Relaxed structures from a DFT study of interstitial O near the interface of amorphous Al2O3 on bixbyite In2O3(001)

They can include metastable forms and reference structures, such as a clean host or a free molecule. Learned potentials proposed many of the starting structures, and made any amorphous part.

A periodic cell (Al44In48O139, charge -2), relaxed in r2SCAN:
231
Lattice="10.1571 0 0 0 10.1571 0 0 0 26.5713" pbc="T T T"
O 6.507 4.059 0.092
O 8.783 6.303 0.053
O 3.854 9.565 0.252
O 2.017 4.667 0.39
In 2.687 7.874 0.921
In 7.908 2.667 1.016
In 0.195 9.895 0.998
In 0.057 4.923 1.079
In 7.586 7.79 1.114
In 5.275 0.619 1.161
In 2.683 2.792 1.153
In 5.325 5.444 1.242
O 9.305 1.241 2.099
O 6.257 9.119 2.118
O 4.183 4.053 2.216
O 1.123 6.444 2.173
O 3.969 6.83 2.313
O 1.696 9.221 2.417
O 3.655 1.361 2.514
O 8.708 4.104 2.47
O 6.768 6.357 2.521
O 9.033 8.692 2.481
O 6.493 1.764 2.581
O 1.366 3.601 2.674
In 7.788 0.139 3.289
In 2.61 5.259 3.256
In 0.449 7.798 3.626
In 5.495 7.777 3.641
In 4.904 2.689 3.718
In 9.953 2.667 3.656
In 2.652 0.179 3.964
In 7.776 5.229 4.03
O 1.327 1.71 4.839
O 6.424 3.682 4.821
O 9.088 6.815 4.803
O 3.989 8.737 4.759
O 8.717 1.27 4.866
O 3.636 4.152 4.889
O 1.722 6.36 4.883
O 6.772 9.202 4.852
O 6.298 6.446 5.231
O 1.237 9.118 5.214
O 4.088 1.347 5.264
O 9.191 4.038 5.252
In 0.137 0.499 6.213
In 2.672 2.718 6.204
In 7.762 2.699 6.216
In 5.2 4.901 6.218
In 0.149 5.594 6.202
In 2.658 7.78 6.201
In 7.738 7.782 6.196
In 5.213 9.972 6.195
O 6.325 1.362 7.184
O 1.254 4.055 7.206
O 4.088 6.441 7.201
O 9.171 9.121 7.183
O 3.632 9.205 7.549
O 1.713 1.285 7.585
O 9.104 1.73 7.641
O 6.785 4.127 7.556
O 8.721 6.365 7.555
O 6.4 8.752 7.625
O 4.012 3.663 7.671
O 1.329 6.823 7.655
In 7.746 0.163 8.404
In 2.672 5.246 8.434
In 0.496 2.699 8.76
In 5.564 2.705 8.776
In 4.856 7.792 8.752
In 9.941 7.785 8.766
In 2.672 0.164 9.109
In 7.764 5.244 9.09
O 6.413 6.831 9.846
O 6.788 1.277 9.945
O 4.014 1.727 9.934
O 9.111 3.655 9.868
O 1.326 8.754 9.905
O 8.718 9.212 9.95
O 1.711 4.121 9.985
O 3.628 6.384 9.971
O 6.37 4.063 10.307
O 9.188 6.428 10.335
O 4.091 9.151 10.328
O 1.244 1.355 10.364
In 5.199 0.527 11.346
In 7.789 2.699 11.292
In 0.134 4.868 11.309
In 5.25 5.608 11.289
In 2.684 7.823 11.321
In 7.73 7.79 11.3
In 0.123 9.984 11.337
In 2.677 2.67 11.354
O 4.134 4.033 12.157
O 1.23 6.426 12.338
O 6.29 9.13 12.269
O 9.177 1.354 12.399
O 6.422 1.81 12.636
O 8.759 4.106 12.641
O 6.806 6.358 12.615
O 4.037 6.874 12.698
O 9.106 8.746 12.669
O 1.695 9.185 12.695
O 1.348 3.63 12.751
O 3.621 1.291 12.851
In 2.722 5.265 13.376
In 7.676 0.106 13.492
In 0.42 7.722 13.85
In 4.918 2.731 13.87
In 10.01 2.701 13.957
In 5.525 7.734 13.973
In 7.889 5.303 14.157
In 2.585 0.056 14.336
O 3.768 4.21 14.792
O 8.935 6.96 14.903
O 7.007 8.913 14.947
O 6.702 3.588 15.039
O 4.191 9.036 15.043
O 1.075 1.39 15.134
O 8.697 1.118 15.216
O 5.837 1.21 15.168
O 2.134 6.298 15.225
O 9.34 4.142 15.343
O 6.136 6.151 15.282
O 1.136 8.893 15.477
Al 7.267 2.032 15.745
Al 8.01 8.008 16.036
Al 4.832 0.136 16.13
Al 0.017 0.141 16.181
O 3.387 1.171 16.265
Al 6.106 4.744 16.297
Al 3.054 4.916 16.274
O 1.591 3.859 16.422
Al 1.708 7.29 16.695
Al 1.94 2.071 16.788
Al 0.024 4.74 16.771
O 9.165 9.017 16.965
O 4.657 4.119 17.082
O 0.154 6.478 17.224
O 7.527 4.854 17.397
O 7.239 2.147 17.47
O 7.125 7.535 17.484
O 0.694 1.023 17.612
O 2.902 6.131 17.609
O 5.671 9.933 17.623
O 1.498 8.478 18.052
O 9.779 3.9 18.352
Al 9.905 8.048 18.41
O 2.493 2.808 18.457
Al 4.195 3.264 18.539
Al 8.009 3.39 18.556
Al 7.56 6.187 18.584
Al 6.581 0.941 18.706
Al 5.963 8.368 18.668
O 4.21 8.016 18.922
Al 0.86 0.624 19.417
O 5.086 1.937 19.356
Al 1.113 3.548 19.377
Al 3.452 6.283 19.369
Al 2.671 8.722 19.37
O 8.96 6.857 19.539
O 2.647 0.296 19.628
O 4.288 4.634 19.626
O 6.286 6.789 19.604
O 9.781 9.465 19.634
O 6.984 4.27 19.729
O 6.939 9.596 19.663
O 7.795 1.917 19.796
O 0.359 2.144 20.171
O 1.894 4.821 20.287
O 2.151 7.288 20.253
Al 4.019 1.009 20.77
Al 5.933 5.491 20.76
Al 8.368 9.661 20.753
Al 6.485 2.755 20.87
O 4.324 6.365 21.21
Al 3.65 4.204 21.35
Al 8.655 6.691 21.366
Al 9.238 2.319 21.483
O 3.081 2.43 21.546
O 5.647 1.315 21.647
Al 1.7 6.16 21.63
O 5.413 4.009 21.765
O 3.921 9.534 21.753
O 7.299 5.738 21.924
O 7.978 8.292 21.853
O 8.987 0.63 21.989
O 7.769 3.064 22.046
O 1.33 10.004 21.979
O 10.128 6.065 22.119
Al 4.005 7.799 22.238
O 0.144 3.419 22.396
O 2.554 4.711 22.665
Al 1.811 3.026 22.886
O 2.432 7.315 22.855
Al 2.712 0.139 23.013
Al 7.017 4.236 23.147
Al 0.104 0.111 23.232
Al 5.729 1.168 23.405
Al 6.975 8.22 23.38
O 5.253 7.652 23.523
Al 10.095 4.88 23.595
O 1.504 1.491 23.78
O 4.082 0.983 23.968
O 0.07 8.654 24.014
O 6.847 9.956 23.956
O 6.202 2.705 24.127
O 8.488 4.637 24.249
O 6.122 5.278 24.289
Al 1.728 7.846 24.438
O 7.957 7.298 24.487
O 2.563 9.385 24.524
O 1.241 3.779 24.573
O 9.394 1.05 24.707
O 0.721 6.213 24.729
Al 4.833 6.375 24.879
Al 7.928 0.287 25.313
Al 0.494 2.229 25.314
O 4.031 4.645 25.292
Al 2.275 5.158 25.304
Al 7.509 5.732 25.345
O 3.116 6.885 25.449
Al 9.531 7.681 25.375
Al 5.279 3.378 25.469
Al 3.229 0.54 25.573
O 4.251 2.089 26.346
O 5.992 6.758 26.31
O 8.598 9.094 26.293
O 0.9 8.227 26.404
O 6.974 1.117 26.5
O 1.64 1.284 26.452
O 9.676 3.145 26.549

A periodic cell (Al44In48O139), relaxed in r2SCAN:
231
Lattice="10.1571 0 0 0 10.1571 0 0 0 26.5713" pbc="T T T"
O 1.617 1.122 0.033
O 9.63 3.197 0.01
O 6.651 4.091 0.032
O 1.213 8.597 0.115
O 1.951 4.552 0.155
O 3.945 9.436 0.37
In 0.132 5.034 0.99
In 7.915 2.753 1.14
In 2.75 2.853 1.146
In 5.277 5.419 1.136
In 7.587 7.748 1.14
In 5.307 0.61 1.269
In 2.78 7.953 1.316
In 0.159 9.982 1.259
O 9.279 1.336 2.193
O 4.217 4.056 2.228
O 1.222 6.514 2.176
O 6.314 9.12 2.161
O 4.044 6.779 2.439
O 8.8 4.212 2.48
O 6.753 6.33 2.49
O 9.048 8.707 2.516
O 3.675 1.375 2.564
O 6.516 1.797 2.636
O 1.409 3.659 2.644
O 1.694 9.297 2.612
In 2.644 5.25 3.343
In 7.793 0.174 3.381
In 10.008 2.766 3.712
In 0.468 7.809 3.725
In 5.555 7.772 3.704
In 4.917 2.721 3.767
In 7.79 5.26 4.038
In 2.693 0.249 4.094
O 6.449 3.715 4.839
O 9.097 6.845 4.829
O 4.022 8.759 4.784
O 8.752 1.318 4.904
O 1.349 1.778 4.883
O 3.663 4.175 4.928
O 1.728 6.386 4.912
O 6.795 9.222 4.895
O 4.119 1.391 5.327
O 9.207 4.081 5.277
O 6.341 6.465 5.256
O 1.26 9.153 5.305
In 7.782 2.734 6.247
In 2.684 7.809 6.245
In 7.76 7.807 6.246
In 5.237 9.995 6.243
In 0.151 0.543 6.261
In 2.695 2.758 6.269
In 5.232 4.933 6.256
In 0.158 5.622 6.252
O 6.347 1.394 7.203
O 1.268 4.088 7.237
O 4.111 6.472 7.217
O 9.18 9.154 7.207
O 1.728 1.323 7.613
O 6.806 4.158 7.577
O 8.739 6.391 7.58
O 3.653 9.24 7.571
O 9.119 1.769 7.674
O 4.035 3.707 7.702
O 1.346 6.847 7.679
O 6.417 8.779 7.655
In 7.761 0.198 8.427
In 2.688 5.28 8.46
In 0.507 2.735 8.79
In 5.58 2.734 8.795
In 4.871 7.824 8.776
In 9.955 7.817 8.784
In 2.683 0.196 9.126
In 7.776 5.276 9.114
O 4.021 1.764 9.944
O 9.123 3.697 9.89
O 6.423 6.852 9.854
O 1.335 8.791 9.902
O 6.798 1.311 9.958
O 1.722 4.158 10.009
O 3.644 6.412 9.985
O 8.726 9.242 9.962
O 6.376 4.092 10.325
O 4.091 9.18 10.336
O 1.254 1.393 10.38
O 9.2 6.464 10.352
In 5.2 0.558 11.335
In 7.797 2.739 11.293
In 0.146 4.907 11.322
In 5.259 5.636 11.297
In 2.685 7.849 11.312
In 7.733 7.816 11.299
In 0.124 10.021 11.323
In 2.681 2.707 11.362
O 4.143 4.062 12.18
O 6.285 9.156 12.236
O 1.244 6.455 12.34
O 9.186 1.398 12.389
O 6.428 1.84 12.633
O 6.811 6.387 12.625
O 8.767 4.143 12.664
O 4.031 6.902 12.697
O 9.1 8.787 12.665
O 1.684 9.214 12.667
O 1.371 3.676 12.781
O 3.623 1.335 12.857
In 7.676 0.155 13.429
In 2.741 5.297 13.392
In 4.934 2.775 13.843
In 0.407 7.747 13.809
In 9.996 2.755 13.939
In 5.511 7.766 13.94
In 7.881 5.327 14.177
In 2.549 0.097 14.283
O 3.895 4.329 14.828
O 8.932 6.992 14.899
O 6.972 8.983 14.875
O 4.147 9.074 15.006
O 1.065 1.444 15.103
O 6.73 3.586 15.065
O 8.681 1.134 15.198
O 5.8 1.278 15.177
O 2.097 6.301 15.228
O 6.113 6.165 15.267
O 9.361 4.176 15.38
O 1.104 8.934 15.43
Al 7.259 2.017 15.78
Al 7.989 8.091 15.931
Al 4.766 0.194 16.061
Al 10.132 0.188 16.097
Al 5.992 4.726 16.23
O 3.339 1.205 16.298
Al 3.092 4.963 16.29
O 1.642 3.908 16.448
Al 1.719 7.348 16.647
Al 1.901 2.115 16.763
Al 0.086 4.789 16.763
O 9.12 9.066 16.912
O 4.632 4.063 17.15
O 0.187 6.517 17.246
O 7.027 7.624 17.326
O 7.457 4.867 17.355
O 0.599 1.096 17.54
O 7.334 2.078 17.543
O 5.636 9.972 17.51
O 3.052 6.246 17.558
O 1.432 8.575 17.96
Al 9.839 8.102 18.321
Al 8.013 3.492 18.405
O 9.786 3.962 18.371
Al 7.442 6.299 18.358
O 2.412 2.779 18.515
Al 5.857 8.415 18.454
Al 4.14 3.182 18.588
Al 6.533 0.844 18.696
O 4.181 8.202 18.935
O 5.92 6.461 19.195
Al 0.723 0.669 19.27
Al 3.795 6.387 19.271
Al 2.567 8.723 19.274
O 5.003 1.787 19.38
O 8.746 6.944 19.395
Al 1.081 3.54 19.469
O 6.826 9.394 19.548
O 9.726 9.476 19.616
O 6.89 3.887 19.681
O 4.183 4.544 19.691
O 2.416 0.241 19.764
O 7.697 1.419 20.024
O 2.158 7.182 20.013
O 0.251 2.131 20.182
O 1.8 4.663 20.628
Al 5.874 5.243 20.573
Al 8.21 9.83 20.65
Al 3.927 0.954 20.771
Al 6.48 2.527 20.901
O 4.364 6.321 21.157
Al 8.455 6.794 21.202
Al 1.491 6.275 21.354
O 3.079 2.373 21.495
Al 3.61 4.159 21.475
Al 9.296 2.238 21.615
O 5.548 1.164 21.738
O 7.213 5.691 21.664
O 5.428 3.881 21.752
O 7.831 8.377 21.772
O 3.725 9.445 21.75
O 9.944 6.1 21.868
O 9.135 0.511 22.032
O 7.78 2.965 22.053
Al 3.975 7.68 22.182
O 0.221 3.314 22.557
O 2.282 7.3 22.601
O 1.481 0.879 22.944
Al 1.916 2.748 22.926
Al 6.881 4.19 23.049
O 2.873 4.364 23.073
Al 2.913 10.062 23.192
Al 9.89 4.891 23.288
Al 6.899 8.281 23.324
Al 10.14 0.033 23.403
Al 5.695 1.125 23.489
O 5.197 7.733 23.468
O 0.043 8.516 23.899
O 6.889 9.986 24.015
O 4.076 0.825 24.137
O 6.149 2.673 24.146
O 8.38 4.627 24.098
O 6.051 5.309 24.141
O 0.874 5.707 24.328
Al 1.72 7.482 24.334
O 7.85 7.267 24.368
O 2.499 9.166 24.597
O 1.735 2.951 24.691
O 9.502 1.005 24.803
Al 4.853 6.364 24.842
Al 2.461 4.773 24.972
O 3.136 6.595 25.031
Al 7.424 5.646 25.295
Al 9.301 7.703 25.267
Al 7.936 0.319 25.4
Al 0.485 2.183 25.621
Al 5.363 3.217 25.619
Al 3.189 0.344 25.749
O 4.233 4.554 25.681
O 0.796 7.388 26.013
O 5.985 6.769 26.256
O 8.625 9.072 26.285
O 4.287 1.946 26.439
O 8.705 6.284 26.517
O 7.009 1.185 26.558

A periodic cell (Al44In48O139, charge -1, net moment 1 μB), relaxed in r2SCAN:
231
Lattice="10.1571 0 0 0 10.1571 0 0 0 26.5713" pbc="T T T"
O 9.614 3.288 0.055
O 6.523 4.142 0.073
O 8.818 6.323 0.059
O 1.547 1.412 0.167
O 3.791 9.73 0.234
O 2.094 4.768 0.476
In 2.741 8.002 0.986
In 5.285 0.684 1.124
In 7.88 2.749 1.094
In 7.613 7.842 1.12
In 0.223 9.953 1.053
In 0.098 5 1.178
In 2.726 2.881 1.266
In 5.362 5.525 1.279
O 9.292 1.307 2.133
O 6.269 9.182 2.097
O 1.152 6.527 2.226
O 4.237 4.133 2.266
O 4.005 6.909 2.342
O 3.695 1.422 2.547
O 8.71 4.174 2.525
O 6.806 6.429 2.539
O 9.054 8.748 2.488
O 1.716 9.278 2.458
O 6.489 1.82 2.577
O 1.368 3.702 2.736
In 7.793 0.197 3.299
In 2.645 5.345 3.304
In 9.96 2.72 3.692
In 5.525 7.849 3.659
In 0.456 7.86 3.671
In 4.929 2.737 3.759
In 2.677 0.237 3.998
In 7.784 5.287 4.074
O 6.442 3.729 4.846
O 9.101 6.868 4.829
O 4.004 8.788 4.779
O 8.723 1.315 4.889
O 1.339 1.757 4.854
O 3.649 4.201 4.916
O 1.735 6.414 4.922
O 6.787 9.253 4.857
O 6.306 6.496 5.247
O 1.255 9.17 5.24
O 4.101 1.396 5.294
O 9.201 4.084 5.289
In 0.145 0.543 6.229
In 7.776 2.74 6.242
In 2.679 2.763 6.224
In 5.212 4.947 6.242
In 0.163 5.636 6.228
In 2.672 7.827 6.228
In 7.748 7.826 6.215
In 5.223 10.012 6.215
O 6.338 1.398 7.194
O 1.261 4.09 7.229
O 4.097 6.48 7.221
O 9.183 9.157 7.194
O 1.721 1.32 7.6
O 6.789 4.162 7.573
O 8.726 6.4 7.571
O 6.408 8.787 7.637
O 3.646 9.243 7.567
O 9.113 1.762 7.661
O 4.018 3.701 7.689
O 1.341 6.857 7.678
In 7.758 0.193 8.41
In 2.677 5.276 8.447
In 0.506 2.727 8.774
In 5.564 2.729 8.777
In 4.868 7.82 8.765
In 9.944 7.811 8.774
In 2.671 0.187 9.12
In 7.773 5.27 9.101
O 6.789 1.297 9.943
O 4.016 1.75 9.941
O 9.12 3.686 9.872
O 6.418 6.845 9.852
O 1.33 8.771 9.914
O 1.722 4.144 10.009
O 3.638 6.395 9.984
O 8.72 9.232 9.958
O 6.365 4.078 10.314
O 4.082 9.162 10.338
O 1.246 1.376 10.381
O 9.203 6.451 10.35
In 5.201 0.536 11.327
In 7.79 2.718 11.272
In 0.148 4.892 11.323
In 5.247 5.612 11.29
In 2.681 7.819 11.321
In 7.738 7.797 11.298
In 0.124 9.992 11.331
In 2.682 2.689 11.362
O 4.14 4.038 12.208
O 6.287 9.132 12.241
O 9.174 1.363 12.386
O 1.25 6.423 12.374
O 6.428 1.816 12.617
O 8.757 4.113 12.623
O 6.807 6.359 12.613
O 4.028 6.866 12.702
O 9.108 8.759 12.676
O 1.683 9.179 12.69
O 3.622 1.299 12.85
O 1.382 3.65 12.791
In 7.666 0.122 13.447
In 2.752 5.267 13.442
In 4.93 2.726 13.847
In 0.42 7.721 13.849
In 9.999 2.701 13.911
In 5.529 7.721 13.938
In 7.872 5.288 14.156
In 2.577 0.043 14.299
O 3.956 4.318 14.883
O 8.931 6.953 14.886
O 6.99 8.93 14.898
O 4.174 8.998 14.997
O 5.82 1.191 15.131
O 1.054 1.379 15.085
O 6.708 3.534 15.066
O 8.68 1.09 15.22
O 9.367 4.168 15.269
O 6.136 6.138 15.268
O 2.115 6.241 15.289
O 1.147 8.872 15.497
Al 7.24 1.964 15.774
Al 8.007 8.032 15.954
Al 4.807 0.109 16.052
Al 10.142 0.12 16.107
O 3.366 1.134 16.195
Al 5.937 4.686 16.21
Al 3.085 4.907 16.348
O 1.632 3.835 16.422
Al 1.931 2.022 16.72
Al 0.056 4.721 16.687
Al 1.729 7.253 16.753
O 9.153 8.996 16.933
O 4.618 4.034 17.216
O 0.146 6.433 17.23
O 7.4 4.822 17.337
O 7.084 7.581 17.38
O 0.666 0.97 17.534
O 7.22 2.024 17.528
O 5.643 9.912 17.53
O 3.052 6.181 17.629
O 9.651 3.701 18.1
O 1.448 8.389 18.161
O 2.415 2.648 18.437
Al 7.915 3.421 18.361
Al 7.49 6.225 18.385
Al 9.828 8.024 18.378
Al 5.889 8.366 18.495
Al 6.504 0.812 18.733
Al 4.086 3.166 18.651
O 4.205 8.124 18.923
Al 0.923 3.376 19.168
O 5.967 6.395 19.21
Al 0.772 0.545 19.276
Al 3.877 6.34 19.341
O 4.995 1.775 19.388
O 8.79 6.85 19.464
Al 2.635 8.643 19.463
O 6.82 9.379 19.606
O 9.713 9.415 19.637
O 6.912 3.913 19.715
O 2.465 0.199 19.776
O 4.041 4.522 19.78
O 1.226 4.822 19.914
O 7.718 1.435 20.005
O 0.258 2.032 20.114
O 2.398 7.156 20.393
Al 6.038 5.314 20.689
Al 8.237 9.792 20.696
Al 4.03 0.922 20.807
Al 6.561 2.554 20.945
Al 1.509 5.852 21.227
O 4.625 6.358 21.217
Al 8.652 6.735 21.323
O 3.203 2.431 21.522
Al 3.791 4.156 21.546
Al 9.323 2.202 21.562
O 3.966 9.441 21.616
O 5.642 1.225 21.745
O 5.529 3.934 21.821
O 7.385 5.652 21.778
O 7.936 8.313 21.812
O 9.133 0.503 22.057
O 7.862 2.977 22.073
O 10.119 6.067 22.075
Al 4.138 7.716 22.172
O 2.497 4.936 22.394
O 1.552 0.579 22.485
O 0.304 3.197 22.514
Al 1.844 2.351 22.666
Al 7.088 4.216 23.123
O 2.664 7.958 23.101
Al 2.946 9.775 23.163
Al 0.095 0.048 23.409
Al 7.058 8.258 23.402
Al 5.776 1.099 23.496
Al 0.069 4.87 23.543
O 5.348 7.677 23.526
O 4.203 0.588 24.039
O 0.033 8.574 23.972
O 7.006 9.987 23.992
O 6.17 2.689 24.134
O 8.575 4.649 24.175
O 6.181 5.255 24.285
O 2.099 2.151 24.41
O 7.986 7.269 24.491
O 0.825 6.281 24.703
Al 1.741 7.977 24.666
O 9.584 1.112 24.771
O 1.157 3.976 24.771
O 2.106 9.745 24.757
Al 4.907 6.448 24.886
O 4.023 4.77 25.171
Al 7.574 5.692 25.35
Al 8.034 0.361 25.364
Al 5.285 3.504 25.425
Al 2.315 5.298 25.402
Al 9.529 7.657 25.4
Al 0.537 2.395 25.532
O 3.185 7.028 25.544
Al 3.119 0.809 25.596
O 4.242 2.223 26.323
O 6.03 6.799 26.314
O 8.652 9.128 26.291
O 0.897 8.204 26.441
O 7.038 1.188 26.505

A periodic cell (Al44In48O139, net moment 2 μB), relaxed in r2SCAN:
231
Lattice="10.1571 0 0 0 10.1571 0 0 0 26.5713" pbc="T T T"
O 9.591 3.308 0.052
O 6.517 4.142 0.095
O 8.831 6.338 0.054
O 1.536 1.442 0.163
O 3.699 9.755 0.2
O 2.088 4.763 0.469
In 2.674 7.92 1.04
In 5.289 0.7 1.115
In 7.874 2.759 1.113
In 7.607 7.849 1.125
In 0.222 9.963 1.074
In 0.097 5.004 1.194
In 2.717 2.898 1.297
In 5.376 5.526 1.292
O 9.289 1.318 2.131
O 6.237 9.191 2.07
O 1.172 6.54 2.225
O 4.236 4.129 2.274
O 4.013 6.897 2.35
O 3.702 1.39 2.511
O 8.711 4.187 2.529
O 6.812 6.443 2.542
O 9.049 8.755 2.488
O 1.716 9.279 2.455
O 6.486 1.821 2.576
O 1.359 3.721 2.744
In 7.791 0.204 3.308
In 2.655 5.341 3.344
In 9.957 2.727 3.711
In 0.446 7.86 3.692
In 5.525 7.851 3.67
In 4.934 2.734 3.767
In 2.677 0.23 4.008
In 7.781 5.291 4.087
O 1.345 1.756 4.844
O 6.444 3.729 4.845
O 9.097 6.868 4.829
O 3.998 8.785 4.776
O 6.783 9.252 4.843
O 8.724 1.318 4.887
O 3.653 4.193 4.92
O 1.726 6.419 4.925
O 6.303 6.496 5.246
O 1.254 9.172 5.237
O 4.101 1.394 5.273
O 9.2 4.087 5.292
In 0.146 0.544 6.236
In 2.68 2.759 6.235
In 0.158 5.634 6.245
In 2.669 7.828 6.241
In 7.746 7.826 6.223
In 5.221 10.013 6.22
In 7.775 2.742 6.252
In 5.215 4.947 6.255
O 6.333 1.399 7.186
O 1.263 4.087 7.229
O 4.095 6.48 7.218
O 9.181 9.156 7.188
O 1.722 1.317 7.595
O 6.79 4.163 7.573
O 8.723 6.4 7.569
O 6.405 8.789 7.629
O 3.646 9.248 7.562
O 9.115 1.762 7.658
O 4.02 3.699 7.686
O 1.339 6.855 7.678
In 7.758 0.193 8.411
In 2.678 5.274 8.453
In 0.507 2.727 8.78
In 5.564 2.729 8.783
In 4.868 7.82 8.768
In 9.944 7.813 8.778
In 2.671 0.188 9.124
In 7.774 5.271 9.106
O 6.42 6.845 9.844
O 6.789 1.298 9.935
O 4.015 1.751 9.94
O 9.121 3.688 9.868
O 1.331 8.773 9.911
O 1.723 4.143 10.011
O 3.641 6.394 9.982
O 8.721 9.233 9.953
O 6.363 4.078 10.313
O 9.207 6.452 10.348
O 4.082 9.161 10.333
O 1.247 1.377 10.378
In 5.202 0.534 11.323
In 7.795 2.718 11.27
In 0.153 4.895 11.325
In 5.249 5.612 11.29
In 2.68 7.818 11.32
In 7.738 7.797 11.294
In 0.124 9.994 11.328
In 2.682 2.69 11.366
O 4.142 4.039 12.219
O 6.287 9.13 12.235
O 9.177 1.365 12.381
O 1.255 6.423 12.376
O 6.431 1.812 12.608
O 8.764 4.112 12.618
O 6.811 6.356 12.603
O 4.03 6.867 12.697
O 9.106 8.761 12.671
O 1.68 9.179 12.687
O 3.625 1.3 12.847
O 1.395 3.654 12.802
In 7.667 0.123 13.441
In 2.763 5.272 13.45
In 4.938 2.727 13.835
In 0.414 7.723 13.84
In 10.002 2.699 13.905
In 5.532 7.725 13.926
In 7.878 5.289 14.15
In 2.579 0.04 14.291
O 4.022 4.364 14.905
O 8.932 6.954 14.883
O 6.984 8.94 14.894
O 6.711 3.536 15.045
O 4.172 8.997 14.991
O 5.823 1.197 15.122
O 1.052 1.368 15.079
O 8.681 1.09 15.217
O 9.37 4.165 15.263
O 2.115 6.225 15.294
O 6.161 6.162 15.262
O 1.152 8.856 15.502
Al 7.243 1.97 15.763
Al 7.989 8.023 15.943
Al 4.809 0.113 16.034
Al 10.135 0.111 16.097
O 3.37 1.138 16.182
Al 5.886 4.687 16.156
O 1.639 3.829 16.421
Al 3.084 4.912 16.357
Al 1.931 2.013 16.707
Al 0.06 4.724 16.674
Al 1.725 7.265 16.737
O 9.143 8.986 16.922
O 4.61 4.033 17.228
O 0.149 6.434 17.228
O 7.366 4.827 17.312
O 7.06 7.592 17.379
O 0.667 0.959 17.524
O 7.216 2.025 17.52
O 5.627 9.926 17.526
O 3.054 6.192 17.631
O 9.642 3.701 18.084
O 1.44 8.386 18.165
Al 7.899 3.442 18.327
O 2.412 2.625 18.436
Al 7.453 6.222 18.364
Al 9.816 8.008 18.358
Al 5.872 8.386 18.477
Al 4.078 3.155 18.648
Al 6.502 0.82 18.72
O 4.203 8.128 18.942
Al 0.917 3.365 19.141
O 5.937 6.376 19.209
Al 0.773 0.527 19.257
Al 3.898 6.328 19.325
O 4.998 1.774 19.401
O 8.763 6.84 19.447
Al 2.622 8.625 19.461
O 6.803 9.382 19.6
O 9.705 9.403 19.625
O 6.915 3.907 19.71
O 2.454 0.176 19.814
O 4.024 4.507 19.785
O 1.206 4.811 19.897
O 7.722 1.426 20.006
O 0.268 2.018 20.102
O 2.411 7.152 20.42
Al 6.038 5.294 20.684
Al 8.226 9.787 20.662
Al 4.037 0.909 20.809
Al 6.556 2.547 20.933
Al 1.504 5.836 21.205
O 4.623 6.319 21.24
Al 8.645 6.727 21.295
Al 9.309 2.211 21.513
O 3.203 2.408 21.542
Al 3.787 4.149 21.549
O 3.987 9.435 21.649
O 5.649 1.216 21.749
O 5.528 3.919 21.823
O 7.379 5.653 21.779
O 7.952 8.316 21.808
O 9.126 0.509 22.021
O 7.862 2.978 22.062
O 10.117 6.071 22.059
Al 4.138 7.693 22.159
O 2.466 4.905 22.392
O 0.299 3.164 22.514
O 1.569 0.541 22.612
Al 1.849 2.344 22.68
Al 7.098 4.217 23.111
O 2.693 7.95 23.137
Al 3.007 9.751 23.19
Al 0.019 0.078 23.368
Al 7.061 8.259 23.387
Al 5.789 1.111 23.493
Al 0.079 4.865 23.508
O 5.356 7.671 23.528
O 0.132 8.643 24.036
O 7.013 9.988 23.992
O 4.207 0.629 24.058
O 6.194 2.692 24.141
O 8.592 4.659 24.16
O 6.204 5.252 24.3
O 2.102 2.155 24.428
O 8.036 7.298 24.469
O 0.848 6.272 24.686
Al 1.781 7.906 24.693
O 9.57 1.12 24.763
O 1.143 3.972 24.77
Al 4.924 6.444 24.889
O 2.244 9.668 24.883
O 4.028 4.763 25.134
Al 7.611 5.713 25.331
Al 8.022 0.37 25.374
Al 5.315 3.529 25.418
Al 2.327 5.273 25.396
Al 9.543 7.683 25.433
Al 0.504 2.412 25.539
Al 3.108 0.96 25.588
O 3.2 7.007 25.583
O 4.252 2.254 26.336
O 6.049 6.803 26.31
O 8.659 9.145 26.297
O 7.024 1.198 26.507
O 0.893 8.185 26.453
